Relaxed structures from a DFT study of interstitial H in amorphous In2O3

They can include metastable forms and reference structures, such as a clean host or a free molecule. Learned potentials proposed many of the starting structures, and made any amorphous part.

A periodic cell (HIn72O108, charge +1), relaxed in r2SCAN:
181
Lattice="13.4364 0 0 0 13.4364 0 0 0 13.4364" pbc="T T T"
O 2.808 11.758 0.014
O 12.613 11.988 0.106
O 1.942 3.801 0.244
O 11.101 4.058 0.224
O 12.348 1.706 0.43
O 8.419 2.148 0.416
In 2.24 9.058 0.449
In 7.323 9.674 0.365
O 6.377 7.672 0.484
In 6.838 3.55 0.637
O 11.036 6.996 0.617
O 0.206 9.397 0.576
O 1.831 7.038 0.83
In 13.27 3.825 1.025
O 8.02 5.344 1.081
O 9.371 13.046 1.086
O 5.543 10.687 1.24
O 10.697 10.436 1.306
In 13.14 7.178 1.363
In 2.693 13.219 1.504
O 6.657 0.461 1.688
In 3.703 3.891 1.688
In 10.293 5.309 1.658
In 10.043 8.512 1.804
O 4.495 5.851 1.976
In 12.718 10.718 1.962
O 8.045 10.375 2.204
O 3.277 1.799 2.311
O 5.707 3.281 2.306
In 6.52 6.51 2.278
In 12.384 0.938 2.426
In 8.658 1.222 2.381
O 3.015 8.925 2.405
O 12.525 5.431 2.505
O 0.98 0.161 2.562
In 6.611 12.051 2.622
O 11.989 8.572 2.702
O 13.405 2.788 2.841
In 9.796 11.658 2.848
O 10.566 1.87 2.95
O 2.045 4.621 2.913
O 8.597 7.532 2.934
In 2.792 6.581 2.964
In 4.791 9.7 3
O 11.802 12.42 3.035
O 4.312 12.767 3.007
In 5.26 1.417 3.224
O 9.696 4.736 3.449
O 0.93 7.573 3.416
O 0.612 10.953 3.57
In 1.688 1.858 3.725
O 5.834 8.049 3.696
O 8.387 12.905 3.681
O 7.684 2.155 4.004
In 0.228 4.574 4.123
In 7.752 9.205 4.112
In 1.74 9.374 4.127
O 6.848 5.608 4.195
O 9.734 10.01 4.195
O 6.2 10.782 4.222
In 12.47 7.628 4.499
In 10.299 3.145 4.617
In 8.901 6.211 4.757
O 3.591 10.214 4.799
In 13.171 12.392 4.827
O 5.934 0.21 5.042
O 0.236 0.931 5.012
O 4.707 2.683 4.959
In 6.75 3.695 5.074
O 3.412 6.212 5.106
In 4.554 12.055 5.113
In 7.981 0.567 5.44
O 1.641 3.279 5.357
O 10.8 6.809 5.414
In 5.561 6.757 5.496
O 12.118 3.756 5.589
O 0.051 6.097 5.581
O 7.891 7.898 5.767
O 12.745 9.332 5.777
O 8.791 4.283 5.867
In 10.877 10.21 5.851
O 11.378 12.195 5.864
O 9.795 1.595 6.021
In 3.487 4.182 6.076
O 1.94 8.679 6.117
In 13.427 2.334 6.531
O 5.551 4.844 6.502
O 3.446 13.281 6.466
In 5.037 1.272 6.675
In 1.609 6.718 6.816
In 3.895 9.409 6.817
O 0.603 11.931 6.829
H 1.477 12.361 6.837
O 6.939 2.328 6.933
O 8.459 12.665 6.932
In 11.676 5.665 7.01
O 5.16 11.118 7.061
O 4.974 7.748 7.226
In 10.513 13.421 7.297
In 0.686 9.837 7.397
In 9.017 2.955 7.516
O 9.86 10.026 7.577
In 8.821 8.254 7.7
O 12.274 1.133 7.822
O 4.093 2.755 7.8
O 2.6 5.225 7.845
In 7.031 11.577 7.964
O 10.5 6.991 8.222
O 2.643 10.478 8.202
O 0.945 2.817 8.323
In 5.968 3.884 8.339
O 10.702 4.122 8.269
O 13.339 6.143 8.269
O 7.764 6.587 8.313
In 3.69 12.294 8.379
O 5.541 13.341 8.619
O 1.916 7.994 8.686
O 7.09 9.507 8.702
O 9.738 1.4 8.868
O 12.829 9.535 8.965
O 1.982 0.022 9.104
O 8.019 3.996 9.086
In 6.14 7.532 9.077
In 2.7 2.046 9.181
O 11.19 12.35 9.158
In 13.272 13.244 9.159
In 9.365 5.665 9.326
In 0.82 4.559 9.409
In 10.935 10.271 9.383
O 5.151 5.449 9.506
In 3.271 6.409 9.518
In 11.504 2.59 9.625
O 8.102 11.914 9.748
In 0.107 7.691 9.853
O 4.362 8.159 10.054
O 9.442 8.975 10.143
O 5.895 2.724 10.225
In 2.837 9.566 10.191
In 9.473 13.351 10.292
O 12.573 4.152 10.545
In 5.731 0.613 10.588
O 12.868 1.29 10.589
O 2.677 3.625 10.632
O 1.486 6.15 10.649
O 3.755 11.465 10.567
In 7.771 10.088 10.691
O 3.656 1.045 10.923
In 7.987 2.989 10.911
O 0.424 12.167 11.021
O 6.877 7.313 11.1
O 10.042 3.004 11.213
O 7.8 0.91 11.288
O 12.159 7.3 11.312
O 1.152 9.104 11.288
In 4.992 4.36 11.356
O 9.658 6.064 11.417
In 2.395 12.821 11.413
O 11.255 10.271 11.638
In 10.428 8.211 11.832
O 10.619 0.152 12.043
In 11.645 5.323 11.96
O 3.935 6.058 12.022
O 6.197 9.829 11.987
In 5.127 7.827 12.147
In 13.273 10.443 12.115
O 7.027 4.432 12.15
In 13 0.323 12.412
In 2.816 2.406 12.387
O 5.702 12.97 12.391
O 3.657 9.266 12.495
O 8.386 11.317 12.587
In 1.936 5.702 12.65
In 7.915 6.438 12.669
In 4.706 11.159 12.684
O 1.681 0.742 12.94
In 10.403 2.132 13.067
In 10.422 11.723 13.094
O 4.646 3.229 13.151
O 13.336 5.529 13.227
In 7.613 13.326 13.191
O 8.935 8.389 13.27

A periodic cell (HIn72O108, charge +1), relaxed in HSE06:
181
Lattice="13.4364 0 0 0 13.4364 0 0 0 13.4364" pbc="T T T"
O 2.892 11.898 0.008
O 12.597 11.99 0.096
O 1.911 3.812 0.236
O 11.102 4.058 0.214
In 7.328 9.659 0.371
O 12.311 1.695 0.453
O 8.461 2.159 0.469
O 6.382 7.674 0.5
In 2.249 9.001 0.497
O 11.033 6.961 0.637
O 0.246 9.429 0.561
In 6.909 3.562 0.67
O 1.805 7.013 0.842
In 13.265 3.827 1.018
O 8.024 5.368 1.09
O 9.364 13.018 1.09
O 10.708 10.418 1.305
O 5.548 10.671 1.252
In 13.135 7.147 1.384
In 2.755 13.254 1.553
O 6.683 0.426 1.671
In 3.703 3.885 1.652
In 10.307 5.285 1.667
In 10.063 8.49 1.788
In 12.723 10.716 1.939
O 4.492 5.842 1.982
O 5.693 3.261 2.239
O 8.053 10.361 2.199
O 3.299 1.806 2.34
In 6.508 6.506 2.291
In 12.386 0.942 2.445
In 8.668 1.193 2.396
O 3.042 8.905 2.428
O 1.006 0.17 2.549
O 12.543 5.404 2.507
In 6.618 12.035 2.617
O 12.004 8.532 2.69
O 13.405 2.788 2.823
In 9.799 11.645 2.834
O 2.057 4.598 2.915
O 8.63 7.536 2.94
O 10.559 1.834 3.006
In 2.8 6.545 2.997
In 4.816 9.677 3.015
O 11.807 12.417 3.02
O 4.359 12.799 3.036
In 5.313 1.436 3.247
O 9.695 4.701 3.44
O 0.953 7.566 3.431
O 0.599 10.915 3.539
In 1.685 1.873 3.708
O 5.866 8.04 3.708
O 8.395 12.888 3.682
O 7.58 2.104 3.981
In 0.24 4.559 4.127
In 7.783 9.196 4.11
In 1.753 9.373 4.129
O 6.858 5.596 4.205
O 9.741 10.038 4.21
O 6.217 10.769 4.213
In 12.484 7.612 4.501
In 10.329 3.143 4.636
In 8.916 6.196 4.739
O 3.606 10.215 4.796
In 13.19 12.39 4.783
O 0.216 0.939 4.973
O 4.735 2.688 4.971
O 5.944 0.194 5.103
In 6.763 3.687 5.108
O 3.468 6.184 5.078
In 4.577 12.048 5.126
O 1.656 3.263 5.348
In 7.984 0.539 5.435
O 10.832 6.729 5.38
In 5.563 6.739 5.502
O 12.137 3.734 5.587
O 0.067 6.08 5.578
O 7.953 7.894 5.757
O 12.728 9.289 5.784
O 8.793 4.256 5.851
In 10.895 10.224 5.852
O 11.437 12.187 5.897
O 9.767 1.59 6.022
In 3.493 4.189 6.067
O 1.956 8.659 6.111
In 13.434 2.31 6.518
O 5.557 4.84 6.519
O 3.458 13.267 6.473
O 0.762 11.822 6.6
H 1.609 12.293 6.649
In 5.029 1.276 6.681
In 1.566 6.721 6.849
In 3.904 9.415 6.808
O 8.463 12.666 6.945
O 6.924 2.344 6.964
In 11.668 5.662 7.02
O 5.161 11.121 7.066
O 5.017 7.784 7.209
In 10.525 13.423 7.29
In 0.699 9.832 7.368
In 8.993 2.95 7.517
O 9.892 10.003 7.573
In 8.811 8.269 7.699
O 12.293 1.099 7.806
O 4.076 2.747 7.798
O 2.612 5.249 7.816
In 7.009 11.614 7.979
O 10.463 6.975 8.198
O 2.658 10.464 8.2
O 0.915 2.843 8.299
O 10.674 4.123 8.257
O 13.323 6.135 8.279
In 5.936 3.884 8.356
O 7.745 6.643 8.365
In 3.662 12.3 8.384
O 5.512 13.336 8.645
O 1.899 7.983 8.681
O 7.079 9.547 8.737
O 9.749 1.411 8.861
O 12.833 9.538 8.925
O 1.942 0.035 9.084
O 8.004 4.008 9.084
In 6.121 7.578 9.107
In 2.66 2.049 9.151
O 11.181 12.362 9.168
In 13.242 13.301 9.227
In 9.34 5.674 9.319
In 0.784 4.55 9.438
In 10.953 10.287 9.37
O 5.112 5.436 9.524
In 3.248 6.401 9.514
In 11.455 2.628 9.642
O 8.08 11.971 9.752
In 0.104 7.706 9.853
O 4.329 8.152 10.07
O 9.431 9.042 10.15
O 5.884 2.75 10.244
In 2.828 9.577 10.178
In 9.466 13.383 10.292
O 12.515 4.192 10.54
In 5.712 0.637 10.597
O 12.779 1.321 10.626
O 2.539 3.606 10.587
O 3.715 11.467 10.576
O 1.475 6.158 10.65
In 7.769 10.164 10.699
O 3.64 1.064 10.896
In 7.966 2.998 10.903
O 0.427 12.208 11.048
O 6.798 7.229 11.134
O 10.002 2.996 11.22
O 1.139 9.136 11.246
O 7.786 0.935 11.305
O 12.135 7.321 11.292
In 5.039 4.413 11.395
O 9.643 6.085 11.403
In 2.406 12.85 11.443
O 11.275 10.276 11.632
In 10.412 8.24 11.794
In 11.631 5.362 11.976
O 3.913 6.064 12.05
O 6.206 9.816 11.993
O 10.574 0.147 12.055
In 13.285 10.463 12.113
O 7.046 4.411 12.19
In 5.101 7.832 12.176
In 2.772 2.444 12.336
In 13 0.34 12.438
O 5.737 12.941 12.354
O 3.648 9.282 12.549
In 1.916 5.702 12.649
O 8.394 11.306 12.59
In 7.918 6.453 12.681
In 4.72 11.159 12.691
O 1.637 0.802 12.885
In 10.399 2.134 13.057
O 4.578 3.252 13.107
In 10.426 11.717 13.094
O 13.321 5.535 13.226
In 7.624 13.311 13.184
O 8.948 8.383 13.259

A periodic cell (HIn72O108, charge +1), relaxed in r2SCAN:
181
Lattice="13.4364 0 0 0 13.4364 0 0 0 13.4364" pbc="T T T"
O 2.86 11.759 0.074
O 12.648 12.031 0.058
O 1.945 3.779 0.244
O 11.087 4.051 0.237
O 12.371 1.707 0.401
O 8.42 2.141 0.402
In 2.231 9.057 0.429
In 7.354 9.668 0.372
O 6.39 7.67 0.475
In 6.853 3.548 0.623
O 11.055 7.019 0.637
O 0.221 9.463 0.607
O 1.815 7.048 0.833
In 13.271 3.808 1.047
O 8.024 5.345 1.067
O 9.391 13.06 1.081
O 5.578 10.682 1.245
O 10.746 10.464 1.319
In 13.143 7.176 1.394
In 2.741 13.226 1.57
O 6.667 0.451 1.677
In 3.698 3.88 1.678
In 10.29 5.329 1.654
In 10.074 8.548 1.829
O 4.484 5.851 1.931
In 12.768 10.769 2.013
O 8.082 10.379 2.201
O 5.705 3.296 2.272
In 6.509 6.497 2.258
In 12.412 0.91 2.402
In 8.675 1.225 2.371
O 3.307 1.799 2.356
O 3.003 8.953 2.398
O 12.524 5.421 2.514
O 1.006 0.171 2.566
In 6.641 12.047 2.626
O 12.02 8.586 2.721
O 10.586 1.857 2.942
O 13.406 2.769 2.871
O 2.041 4.635 2.898
O 8.624 7.525 2.92
In 9.842 11.678 2.875
In 2.808 6.59 2.963
In 4.79 9.703 2.995
O 11.839 12.428 3.041
O 4.34 12.74 3.013
In 5.309 1.438 3.234
O 9.677 4.708 3.424
O 0.941 7.571 3.446
O 5.849 8.052 3.659
O 0.588 10.979 3.718
O 8.401 12.908 3.672
In 1.699 1.85 3.758
O 7.633 2.143 3.969
In 0.244 4.595 4.13
In 7.762 9.196 4.087
In 1.746 9.376 4.147
O 6.853 5.607 4.17
O 9.744 9.989 4.184
O 6.214 10.773 4.217
In 12.464 7.66 4.533
In 10.321 3.145 4.602
In 8.903 6.2 4.726
O 3.608 10.186 4.815
O 5.946 0.208 5.029
O 4.727 2.709 4.954
O 0.354 0.892 5.116
In 6.763 3.708 5.075
O 3.464 6.246 5.068
In 4.581 12.036 5.116
In 13.177 12.377 5.07
In 7.983 0.57 5.424
O 1.648 3.314 5.36
O 10.789 6.792 5.4
In 5.602 6.788 5.491
O 12.119 3.77 5.582
O 0.038 6.111 5.605
O 7.858 7.878 5.746
O 11.196 12.277 5.725
O 12.676 9.331 5.836
O 8.799 4.288 5.856
In 10.84 10.261 5.867
O 9.768 1.618 6.005
In 3.502 4.241 6.051
O 1.875 8.719 6.167
In 13.417 2.366 6.537
O 5.573 4.875 6.497
O 3.524 13.279 6.468
In 5.058 1.293 6.659
In 3.858 9.385 6.83
O 6.945 2.346 6.928
In 1.549 6.762 6.88
O 8.435 12.671 6.926
In 11.657 5.666 7.007
O 5.186 11.075 7.063
O 4.973 7.749 7.229
O 0.222 11.947 7.171
In 10.471 0.001 7.289
In 0.622 9.935 7.438
In 9.022 2.97 7.514
H 1.95 0.119 7.614
O 9.815 10.02 7.584
In 8.805 8.226 7.669
O 12.215 1.184 7.799
O 4.114 2.8 7.764
O 2.598 5.261 7.835
In 7.063 11.538 7.959
O 10.481 6.988 8.213
O 2.649 10.483 8.22
O 0.939 2.873 8.319
In 5.98 3.908 8.331
O 10.709 4.125 8.285
O 13.307 6.165 8.299
O 7.753 6.563 8.309
In 3.788 12.23 8.373
O 1.983 0.163 8.595
O 5.57 13.336 8.623
O 1.927 7.992 8.745
O 7.107 9.475 8.701
O 9.696 1.395 8.868
O 12.817 9.508 9.047
In 13.216 13.086 8.993
In 2.72 2.158 9.144
O 8.016 3.992 9.095
In 6.133 7.521 9.075
O 11.102 12.327 9.147
In 9.362 5.667 9.34
In 0.77 4.586 9.424
In 10.913 10.242 9.385
O 5.149 5.449 9.514
In 3.266 6.402 9.543
In 11.518 2.53 9.597
O 8.079 11.884 9.762
In 0.116 7.701 9.902
O 4.368 8.159 10.07
O 5.867 2.711 10.218
O 9.457 8.939 10.176
In 2.835 9.565 10.199
In 9.446 13.332 10.289
O 12.92 1.177 10.457
In 5.685 0.617 10.582
O 2.714 3.654 10.645
O 12.585 4.064 10.589
O 3.747 11.481 10.557
O 1.473 6.135 10.672
In 7.785 10.049 10.691
O 3.516 0.976 10.794
In 7.989 2.965 10.904
O 0.542 12.146 10.923
O 6.886 7.315 11.096
O 10.05 2.977 11.202
O 7.772 0.894 11.282
O 12.167 7.256 11.336
In 4.989 4.356 11.36
O 9.667 6.047 11.428
O 1.182 9.1 11.361
In 2.433 12.746 11.593
O 11.264 10.273 11.652
In 10.462 8.203 11.868
O 10.63 0.158 12.021
In 11.647 5.28 11.964
O 3.928 6.06 12.027
O 6.219 9.822 11.993
O 7.028 4.42 12.137
In 13.284 10.475 12.105
In 5.133 7.823 12.15
In 13 0.342 12.332
In 2.803 2.39 12.36
O 5.648 13.006 12.399
O 3.683 9.284 12.511
O 8.389 11.333 12.597
In 1.932 5.688 12.673
In 7.923 6.439 12.662
In 4.756 11.144 12.713
O 1.682 0.746 12.97
In 10.408 2.124 13.068
O 4.634 3.182 13.121
In 10.436 11.739 13.103
O 13.333 5.504 13.245
In 7.603 13.328 13.187
O 8.955 8.388 13.284

A periodic cell (HIn72O108, charge +1), relaxed in HSE06:
181
Lattice="13.4364 0 0 0 13.4364 0 0 0 13.4364" pbc="T T T"
O 12.62 12.063 0.039
O 2.935 11.893 0.062
O 1.915 3.788 0.235
O 11.069 4.057 0.221
O 12.345 1.711 0.394
O 8.463 2.143 0.448
In 7.359 9.65 0.379
O 6.395 7.67 0.488
In 2.24 9.027 0.478
O 0.281 9.564 0.61
In 6.938 3.56 0.658
O 11.06 6.991 0.669
O 1.771 7.047 0.837
In 13.265 3.794 1.037
O 8.031 5.37 1.075
O 9.38 13.026 1.085
O 10.769 10.45 1.329
O 5.585 10.668 1.256
In 13.137 7.124 1.426
In 3.696 3.868 1.631
In 2.803 13.231 1.628
O 6.689 0.42 1.669
In 10.294 5.31 1.657
In 10.107 8.534 1.823
O 4.479 5.84 1.911
In 12.785 10.794 2.017
O 5.692 3.271 2.198
O 8.091 10.366 2.197
In 6.487 6.491 2.264
In 12.42 0.901 2.379
In 8.694 1.193 2.382
O 3.329 1.797 2.379
O 3.026 8.94 2.424
O 1.029 0.176 2.538
O 12.546 5.376 2.516
In 6.654 12.03 2.622
O 12.054 8.548 2.716
O 13.411 2.75 2.855
O 2.054 4.62 2.89
O 8.674 7.53 2.931
In 9.849 11.665 2.867
O 10.593 1.82 2.974
In 2.828 6.556 2.988
In 4.812 9.688 3.011
O 11.846 12.432 3.028
O 4.374 12.747 3.042
In 5.351 1.452 3.237
O 9.691 4.68 3.417
O 0.974 7.555 3.477
In 1.7 1.854 3.741
O 5.888 8.051 3.658
O 8.412 12.891 3.674
O 0.573 10.956 3.752
O 7.583 2.119 3.945
In 0.261 4.579 4.132
In 7.792 9.184 4.079
O 6.874 5.598 4.163
In 1.76 9.367 4.159
O 9.752 10.008 4.197
O 6.23 10.763 4.211
In 12.481 7.651 4.546
In 10.346 3.133 4.604
In 8.926 6.186 4.705
O 3.618 10.188 4.82
O 4.758 2.728 4.947
O 5.952 0.209 5.049
O 3.57 6.222 5.007
O 0.416 0.872 5.129
In 6.782 3.707 5.093
In 4.61 12.03 5.132
In 13.196 12.379 5.093
O 1.669 3.313 5.338
In 7.981 0.553 5.413
O 10.818 6.737 5.378
In 5.643 6.785 5.502
O 12.139 3.741 5.563
O 0.042 6.095 5.612
O 7.889 7.863 5.738
O 11.225 12.268 5.741
O 8.805 4.271 5.838
O 12.663 9.303 5.854
In 10.85 10.264 5.872
O 9.741 1.616 5.996
In 3.52 4.274 6.026
O 1.879 8.706 6.178
In 13.431 2.355 6.522
O 5.598 4.877 6.507
O 3.556 13.276 6.483
In 5.05 1.318 6.634
In 3.865 9.386 6.824
O 6.932 2.355 6.94
In 1.474 6.773 6.94
O 8.43 12.672 6.925
In 11.645 5.66 7.018
O 5.191 11.077 7.067
O 5.016 7.784 7.218
O 0.231 11.929 7.182
In 10.464 0.006 7.276
In 0.623 9.925 7.444
In 9 2.969 7.504
H 1.948 0.104 7.603
O 9.835 9.989 7.579
In 8.783 8.235 7.672
O 12.214 1.175 7.764
O 4.109 2.803 7.752
O 2.627 5.311 7.784
In 7.046 11.579 7.984
O 10.437 6.966 8.189
O 2.665 10.473 8.214
O 0.927 2.904 8.287
In 5.953 3.915 8.342
O 10.684 4.121 8.266
O 13.285 6.138 8.328
O 7.726 6.615 8.366
In 3.791 12.228 8.374
O 1.973 0.166 8.579
O 7.092 9.515 8.743
O 5.573 13.305 8.664
O 9.694 1.4 8.847
O 1.892 7.992 8.756
O 12.793 9.482 9.021
In 13.196 13.094 8.979
In 2.699 2.159 9.102
O 8.001 4 9.084
In 6.109 7.569 9.11
O 11.092 12.33 9.131
In 9.334 5.67 9.334
In 10.914 10.256 9.377
In 0.739 4.558 9.477
O 5.106 5.433 9.534
In 3.241 6.392 9.537
In 11.483 2.542 9.579
O 8.101 11.922 9.759
In 0.105 7.71 9.925
O 4.325 8.15 10.088
O 5.86 2.734 10.23
O 9.442 8.995 10.191
In 2.818 9.576 10.194
In 9.452 13.367 10.286
O 12.836 1.166 10.43
In 5.674 0.641 10.595
O 2.568 3.639 10.585
O 12.525 4.072 10.591
O 3.713 11.478 10.566
O 1.463 6.142 10.679
In 7.786 10.124 10.709
O 3.518 0.999 10.762
In 7.97 2.97 10.889
O 0.543 12.17 10.916
O 6.801 7.227 11.132
O 10.016 2.955 11.187
O 7.766 0.914 11.296
O 12.139 7.261 11.335
O 1.164 9.13 11.335
In 5.03 4.399 11.397
O 9.649 6.059 11.414
In 2.435 12.785 11.583
O 11.286 10.274 11.655
In 10.449 8.23 11.841
O 10.59 0.156 12.03
In 11.629 5.301 11.974
O 6.227 9.808 12.003
O 3.906 6.057 12.058
In 13.297 10.512 12.111
O 7.044 4.392 12.175
In 5.103 7.823 12.182
In 12.984 0.36 12.308
In 2.744 2.427 12.301
O 5.691 12.974 12.366
O 3.677 9.297 12.565
O 8.4 11.316 12.602
In 1.91 5.694 12.679
In 7.926 6.453 12.671
In 4.766 11.146 12.719
O 1.61 0.804 12.861
In 10.403 2.132 13.045
O 4.552 3.193 13.066
In 10.444 11.732 13.108
O 13.316 5.494 13.244
In 7.617 13.312 13.18
O 8.969 8.377 13.28

A periodic cell (HIn72O108, charge +1), relaxed in r2SCAN:
181
Lattice="13.4364 0 0 0 13.4364 0 0 0 13.4364" pbc="T T T"
O 2.779 11.678 0.002
O 12.648 12.009 0.092
O 1.976 3.818 0.226
O 11.102 4.067 0.23
O 12.387 1.707 0.392
O 8.417 2.181 0.42
In 2.26 9.091 0.444
In 7.339 9.667 0.351
O 6.383 7.671 0.456
O 11.05 7.027 0.631
O 0.228 9.43 0.62
In 6.805 3.548 0.691
O 1.854 7.049 0.83
In 13.282 3.814 1.006
O 7.976 5.335 1.099
O 9.38 13.055 1.069
O 5.558 10.68 1.223
O 10.734 10.465 1.317
In 13.15 7.209 1.368
In 2.606 13.214 1.387
O 6.67 0.488 1.682
In 3.717 3.914 1.697
In 10.329 5.331 1.667
In 10.063 8.552 1.807
O 3.268 1.772 2.003
O 4.522 5.855 2.036
In 12.759 10.767 2.017
O 8.069 10.396 2.182
In 8.698 1.241 2.342
In 6.549 6.576 2.27
In 12.439 0.934 2.425
O 3.015 8.961 2.411
O 5.718 3.246 2.508
O 12.534 5.447 2.488
O 1.018 0.211 2.562
In 6.659 12.045 2.558
O 12.005 8.602 2.712
O 13.425 2.812 2.836
O 10.617 1.895 2.889
O 2.08 4.584 2.938
In 2.76 6.584 2.947
O 8.588 7.58 2.911
In 9.852 11.696 2.863
In 4.785 9.752 3.004
O 11.836 12.444 3.039
O 4.314 12.721 2.991
In 5.108 1.302 3.074
O 0.938 7.611 3.417
O 9.687 4.801 3.458
O 8.395 12.933 3.643
In 1.745 1.928 3.693
O 5.822 8.091 3.703
O 0.598 11.014 3.699
O 8.005 2.285 4.038
In 0.167 4.614 4.13
In 7.759 9.252 4.109
In 1.759 9.418 4.141
O 6.882 5.697 4.208
O 9.746 10.038 4.177
O 6.23 10.848 4.212
In 12.487 7.711 4.529
In 10.261 3.143 4.57
O 3.708 2.109 4.738
In 8.944 6.315 4.761
O 3.617 10.257 4.813
O 5.954 0.426 5.011
O 0.296 0.96 5.022
In 6.967 3.775 4.994
O 3.317 6.209 5.118
In 4.633 12.107 5.1
In 13.194 12.419 5.07
In 8.046 0.587 5.385
H 3.525 1.367 5.37
O 1.464 3.431 5.407
In 5.414 6.693 5.408
O 10.826 6.869 5.424
O 12.046 3.798 5.582
O 0.036 6.155 5.591
O 11.207 12.302 5.74
O 7.998 7.999 5.76
O 12.7 9.4 5.801
O 8.84 4.38 5.913
In 10.841 10.284 5.863
O 9.813 1.624 6.049
In 3.307 4.136 6.147
O 1.9 8.736 6.147
O 5.422 4.628 6.25
In 13.379 2.367 6.525
O 3.608 13.386 6.456
In 3.892 9.407 6.807
O 6.984 2.409 6.883
In 1.583 6.765 6.852
O 8.377 12.723 6.944
In 5.308 1.126 6.963
In 11.668 5.677 6.995
O 5.165 11.135 7.048
O 4.997 7.731 7.153
O 0.281 11.986 7.158
In 10.488 13.434 7.323
In 0.634 9.96 7.412
In 9.094 2.996 7.528
O 9.846 10.078 7.603
O 4.142 2.706 7.735
In 8.854 8.267 7.699
O 12.229 1.198 7.816
O 2.585 5.238 7.871
In 7.051 11.512 7.965
O 10.505 7 8.227
O 2.653 10.454 8.207
O 1.026 2.809 8.304
In 5.988 3.922 8.258
O 10.741 4.142 8.318
O 13.326 6.139 8.275
O 7.768 6.575 8.252
In 3.62 12.289 8.32
O 1.957 7.955 8.73
O 7.112 9.481 8.697
O 5.541 13.294 8.681
O 9.699 1.409 8.89
In 6.151 7.52 9.035
O 12.833 9.477 8.999
In 13.337 13.147 8.972
O 2.072 0.064 9.147
O 8.022 4.011 9.065
In 2.771 2.072 9.217
O 11.117 12.35 9.159
In 9.361 5.684 9.328
In 0.796 4.546 9.372
O 5.17 5.441 9.432
In 10.967 10.265 9.398
In 11.532 2.529 9.625
In 3.277 6.391 9.571
O 8.027 11.931 9.775
In 0.125 7.676 9.87
O 4.397 8.159 10.023
O 5.922 2.705 10.162
O 9.465 8.966 10.152
In 2.845 9.549 10.195
In 9.466 13.326 10.293
O 12.911 1.18 10.471
In 5.76 0.598 10.637
O 12.629 4.058 10.587
O 1.467 6.09 10.65
O 3.77 11.447 10.566
O 2.833 3.618 10.683
In 7.798 10.078 10.693
In 8.012 2.992 10.893
O 3.716 1.045 10.995
O 0.443 12.111 10.955
O 6.9 7.278 11.068
O 10.069 3.001 11.216
O 7.814 0.917 11.307
In 5.014 4.327 11.316
O 12.16 7.253 11.305
O 1.178 9.064 11.33
In 2.388 12.822 11.337
O 9.666 6.045 11.421
O 11.285 10.248 11.656
In 10.45 8.193 11.846
In 11.663 5.28 11.937
O 3.946 6.052 11.95
O 10.626 0.157 12.04
O 6.217 9.82 11.974
O 7.036 4.406 12.147
In 5.157 7.82 12.11
In 13.309 10.447 12.127
In 12.992 0.311 12.329
O 5.728 12.944 12.428
In 2.89 2.378 12.463
O 3.682 9.235 12.483
In 1.944 5.705 12.647
O 8.425 11.308 12.576
In 7.917 6.409 12.661
In 4.702 11.141 12.658
O 1.681 0.714 12.886
In 10.418 2.135 13.079
In 10.462 11.721 13.093
O 4.734 3.275 13.221
O 13.343 5.532 13.234
In 7.648 13.31 13.182
O 8.942 8.375 13.268
